Relaxed crystal structures

Zn(OH)2 (P-3m1), relaxed in r2SCAN+D4:
{"group": "P-3m1", "cell": {"a": 3.177, "c": 4.546}, "sites": [["Zn", "1a", 0, 0, 0], ["O", "2d", "1/3", "2/3", 0.227], ["H", "2d", "1/3", "2/3", 0.4389]]}

Li2ZnO2 (P-4m2), relaxed in r2SCAN+D4:
{"group": "P-4m2", "cell": {"a": 3.144, "c": 4.719}, "sites": [["Zn", "1a", 0, 0, 0], ["O", "2g", 0, 0.5, 0.2678], ["Li", "1c", 0.5, 0.5, 0.5], ["Li", "1d", 0, 0, 0.5]]}

Zn(OH)2 (Cmc21), relaxed in r2SCAN+D4:
{"group": "Cmc2_1", "cell": {"a": 3.034, "b": 10.722, "c": 5.016}, "sites": [["Zn", "4a", 0, 0.3205, 0], ["O", "4a", 0, 0.6956, 0.9015], ["O", "4a", 0, 0.9419, 0.9464], ["H", "4a", 0, 0.6105, -0.0339], ["H", "4a", 0, 0.9801, 0.7693]]}

Cd(OH)2 (Fdd2), relaxed in r2SCAN+D4:
{"group": "Fdd2", "cell": {"a": 5.268, "b": 16.636, "c": 5.278}, "sites": [["Cd", "8a", 0, 0, 0], ["O", "16b", 0.0076, 0.182, 0.5064], ["H", "16b", 0.0898, 0.3587, 0.9093]]}

Ga2O2Se (Cmc21), relaxed in r2SCAN+D4:
{"group": "Cmc2_1", "cell": {"a": 11.283, "b": 5.738, "c": 5.07}, "sites": [["Ga", "8b", 0.1709, 0.1576, 0], ["O", "8b", 0.2178, 0.13, 0.3491], ["Se", "4a", 0, 0.282, 0.7903]]}

Li2CdO2 (P-4m2), relaxed in r2SCAN+D4:
{"group": "P-4m2", "cell": {"a": 3.281, "c": 5.103}, "sites": [["Cd", "1a", 0, 0, 0], ["O", "2g", 0, 0.5, 0.2969], ["Li", "1c", 0.5, 0.5, 0.5], ["Li", "1d", 0, 0, 0.5]]}

Li2HgO2 (I4/mmm), relaxed in r2SCAN+D4:
{"group": "I4/mmm", "cell": {"a": 3.505, "c": 11.24}, "sites": [["Hg", "2a", 0, 0, 0], ["O", "4e", 0, 0, 0.1749], ["Li", "4d", 0, 0.5, 0.25]]}
